Relaxed structures: P42/mnm CrO2(100) on Fm-3m Al(100)

6 cells of CrO2(100) on 10 of Al(100), with [010] along [01-2]; the film is strained by +1.7% and +0.9% in the plane and −1.5% along its normal. The learned potential PET-MAD placed the film on the substrate, for up to three pairs of terminations. DFT then relaxed up to 6 Å on each side of the interface, with the rest of the substrate held and the rest of the film rigid, and the same atoms of each slab alone.

The interface (60 Al, 36 Cr and 72 O atoms), relaxed in r2SCAN+rVV10:
168
Lattice="2.8127 8.4381 0 -8.4381 2.8127 0 0 0 38.4" pbc="T T F"
Al -1.409 1.403 7.132
Al -7.034 4.216 7.132
Al -4.221 4.216 7.132
Al -1.409 4.216 7.132
Al 1.404 4.216 7.132
Al -4.221 7.028 7.132
Al -1.409 7.028 7.132
Al 1.404 7.028 7.132
Al -4.221 9.841 7.132
Al -1.409 9.841 7.132
Al -5.628 2.811 9.162
Al -2.815 2.811 9.162
Al -0.003 2.811 9.162
Al -5.628 5.624 9.162
Al -2.815 5.624 9.162
Al -0.003 5.624 9.162
Al -5.628 8.436 9.162
Al -2.815 8.436 9.162
Al -0.003 8.436 9.162
Al 2.81 8.436 9.162
Al -4.219 1.406 11.176
Al -1.407 1.406 11.176
Al -7.032 4.219 11.176
Al -4.219 4.219 11.176
Al -1.407 4.219 11.176
Al 1.406 4.219 11.176
Al -4.219 7.032 11.176
Al -1.407 7.032 11.176
Al 1.406 7.032 11.176
Al -4.219 9.844 11.176
Al 0 0.01 13.169
Al -5.634 2.796 13.179
Al -2.818 2.773 13.178
Al 0.002 2.851 13.177
Al -5.619 5.642 13.166
Al -2.815 5.63 13.224
Al -0.003 5.669 13.179
Al -2.833 8.434 13.195
Al -0.027 8.418 13.196
Al -5.581 8.462 13.162
Al -1.345 1.398 15.108
Al -6.984 4.217 15.144
Al -4.211 4.188 15.085
Al 1.421 4.318 15.089
Al -1.438 4.234 15.163
Al 1.445 7.047 15.171
Al -1.494 9.781 15.222
Al -4.249 7.042 15.268
Al -1.428 6.994 15.313
Al -4.263 9.918 15.258
Al 0.184 2.858 16.929
Al -2.943 2.755 16.961
Al 0.254 8.508 17.078
Al -5.25 5.165 17.315
Al -0.217 5.53 17.328
Al -3.117 8.562 17.361
Al -6.018 7.596 17.599
O 1.216 5.92 18.337
O -0.331 2.352 18.54
Al -2.631 5.716 18.481
O -4.635 8.27 18.494
Al -6.744 2.458 18.561
O -3.091 3.356 18.569
O -5.973 4.06 18.58
O -2.164 7.453 18.58
Al -0.835 0.954 19.525
Cr -5.85 9.456 19.63
Cr -1.444 3.65 19.678
Cr -7.082 5.514 19.749
Cr -0.322 7.676 19.686
Cr -4.388 4.399 19.789
Cr -2.981 8.669 19.912
O -2.644 5.061 20.253
O -4.109 10.145 20.272
O 1.424 7.969 20.416
O -1.275 9.071 20.391
O 0.222 3.976 20.451
O -5.447 5.755 20.518
O -1.866 2.047 20.682
O -7.806 4.03 20.699
O -0.613 6.407 20.945
O -4.804 3.082 20.963
O -6.17 8.271 21.013
O -3.426 7.383 21.07
Cr -3.665 1.856 21.883
Cr -6.48 2.817 21.919
Cr 0.579 5.171 21.928
Cr -2.246 6.12 21.964
Cr -5.072 7.028 21.971
Cr -0.871 0.908 22.088
O -1.135 4.781 22.699
O -3.927 5.706 22.737
O 0.261 9.01 22.742
O -2.554 9.924 22.68
O -5.34 10.872 22.73
O -6.762 6.669 22.752
O -3.22 3.154 23.149
O -0.417 2.234 23.187
O -6.053 4.108 23.164
O 0.98 6.442 23.2
O -1.821 7.373 23.213
O -4.647 8.304 23.223
Cr -1.565 3.517 24.075
Cr -4.368 4.425 24.06
Cr -7.169 5.39 24.088
Cr -0.153 7.713 24.095
Cr -2.965 8.663 24.086
Cr -5.78 9.581 24.09
O 0.126 3.863 24.914
O -2.687 4.8 24.914
O -5.5 5.738 24.914
O 1.532 8.082 24.914
O -1.281 9.019 24.914
O -4.094 9.957 24.914
O -1.984 2.222 25.371
O -4.797 3.159 25.371
O -7.609 4.097 25.371
O -0.578 6.441 25.371
O -3.39 7.379 25.371
O -6.203 8.316 25.371
Cr -0.855 0.921 26.228
Cr -3.668 1.858 26.228
Cr -6.481 2.796 26.228
Cr 0.551 5.139 26.228
Cr -2.262 6.077 26.228
Cr -5.074 7.015 26.228
O -1.133 4.776 27.085
O -3.946 5.713 27.085
O -6.758 6.651 27.085
O 0.274 8.995 27.085
O -2.539 9.932 27.085
O -5.352 10.87 27.085
O -0.43 2.197 27.542
O -3.242 3.135 27.542
O -6.055 4.072 27.542
O 0.977 6.416 27.542
O -1.836 7.354 27.542
O -4.649 8.291 27.542
Cr -1.558 3.499 28.399
Cr -4.371 4.436 28.399
Cr -7.184 5.374 28.399
Cr -0.152 7.718 28.399
Cr -2.965 8.655 28.399
Cr -5.777 9.593 28.399
O 0.126 3.863 29.256
O -2.687 4.8 29.256
O -5.5 5.738 29.256
O 1.532 8.082 29.256
O -1.281 9.019 29.256
O -4.094 9.957 29.256
O -1.984 2.222 29.713
O -4.797 3.159 29.713
O -7.609 4.097 29.713
O -0.578 6.441 29.713
O -3.39 7.379 29.713
O -6.203 8.316 29.713
Cr -0.855 0.921 30.57
Cr -3.668 1.858 30.57
Cr -6.481 2.796 30.57
Cr 0.551 5.139 30.57
Cr -2.262 6.077 30.57
Cr -5.074 7.015 30.57
O -1.133 4.776 31.427
O -3.946 5.713 31.427
O -6.758 6.651 31.427
O 0.274 8.995 31.427
O -2.539 9.932 31.427
O -5.352 10.87 31.427

The strained slab of P42/mnm CrO2(100) alone (36 Cr and 72 O atoms), relaxed in r2SCAN+rVV10:
108
Lattice="2.8127 8.4381 0 -8.4381 2.8127 0 0 0 25.6" pbc="T T F"
O -0.531 2.234 6.51
O -3.343 3.172 6.51
O -6.157 4.11 6.509
O 0.876 6.454 6.509
O -1.937 7.391 6.508
O -4.75 8.329 6.509
Cr -1.774 3.19 7.426
Cr -4.586 4.129 7.427
Cr -7.399 5.065 7.426
Cr -0.367 7.41 7.427
Cr -3.18 8.347 7.427
Cr -5.993 9.284 7.427
O -0.018 3.758 8.158
O -2.831 4.695 8.159
O -5.644 5.632 8.16
O 1.388 7.976 8.159
O -1.425 8.914 8.159
O -4.237 9.852 8.159
O -2.154 2.037 8.699
O -4.967 2.975 8.699
O -7.779 3.912 8.699
O -0.748 6.257 8.7
O -3.56 7.194 8.699
O -6.373 8.131 8.7
Cr -1.037 0.696 9.574
Cr -3.85 1.634 9.574
Cr -6.662 2.571 9.574
Cr 0.369 4.915 9.573
Cr -2.443 5.853 9.574
Cr -5.256 6.79 9.574
O -1.311 4.565 10.389
O -4.124 5.502 10.389
O -6.937 6.44 10.389
O 0.095 8.784 10.389
O -2.717 9.721 10.389
O -5.53 10.659 10.389
O -0.609 1.984 10.872
O -3.422 2.922 10.873
O -6.234 3.86 10.872
O 0.797 6.203 10.872
O -2.015 7.141 10.872
O -4.828 8.079 10.872
Cr -1.742 3.272 11.732
Cr -4.555 4.209 11.732
Cr -7.367 5.147 11.732
Cr -0.336 7.49 11.732
Cr -3.148 8.428 11.732
Cr -5.961 9.366 11.732
O -0.058 3.636 12.572
O -2.871 4.574 12.572
O -5.683 5.511 12.572
O 1.348 7.855 12.572
O -1.464 8.793 12.572
O -4.277 9.731 12.572
O -2.168 1.996 13.029
O -4.98 2.933 13.029
O -7.793 3.871 13.029
O -0.761 6.215 13.029
O -3.574 7.152 13.029
O -6.387 8.09 13.029
Cr -1.039 0.694 13.885
Cr -3.852 1.632 13.885
Cr -6.664 2.569 13.885
Cr 0.367 4.913 13.885
Cr -2.445 5.851 13.885
Cr -5.258 6.788 13.885
O -1.316 4.549 14.742
O -4.129 5.487 14.742
O -6.942 6.424 14.742
O 0.09 8.768 14.742
O -2.723 9.706 14.742
O -5.535 10.643 14.742
O -0.613 1.971 15.199
O -3.426 2.909 15.199
O -6.239 3.846 15.199
O 0.793 6.19 15.199
O -2.02 7.128 15.199
O -4.832 8.065 15.199
Cr -1.742 3.272 16.056
Cr -4.555 4.21 16.056
Cr -7.367 5.148 16.056
Cr -0.336 7.492 16.056
Cr -3.148 8.429 16.056
Cr -5.961 9.367 16.056
O -0.058 3.636 16.913
O -2.871 4.574 16.913
O -5.683 5.511 16.913
O 1.348 7.855 16.913
O -1.464 8.793 16.913
O -4.277 9.731 16.913
O -2.168 1.996 17.37
O -4.98 2.933 17.37
O -7.793 3.871 17.37
O -0.761 6.215 17.37
O -3.574 7.152 17.37
O -6.387 8.09 17.37
Cr -1.039 0.694 18.227
Cr -3.852 1.632 18.227
Cr -6.664 2.569 18.227
Cr 0.367 4.913 18.227
Cr -2.445 5.851 18.227
Cr -5.258 6.788 18.227
O -1.316 4.549 19.084
O -4.129 5.487 19.084
O -6.942 6.424 19.084
O 0.09 8.768 19.084
O -2.723 9.706 19.084
O -5.535 10.643 19.084
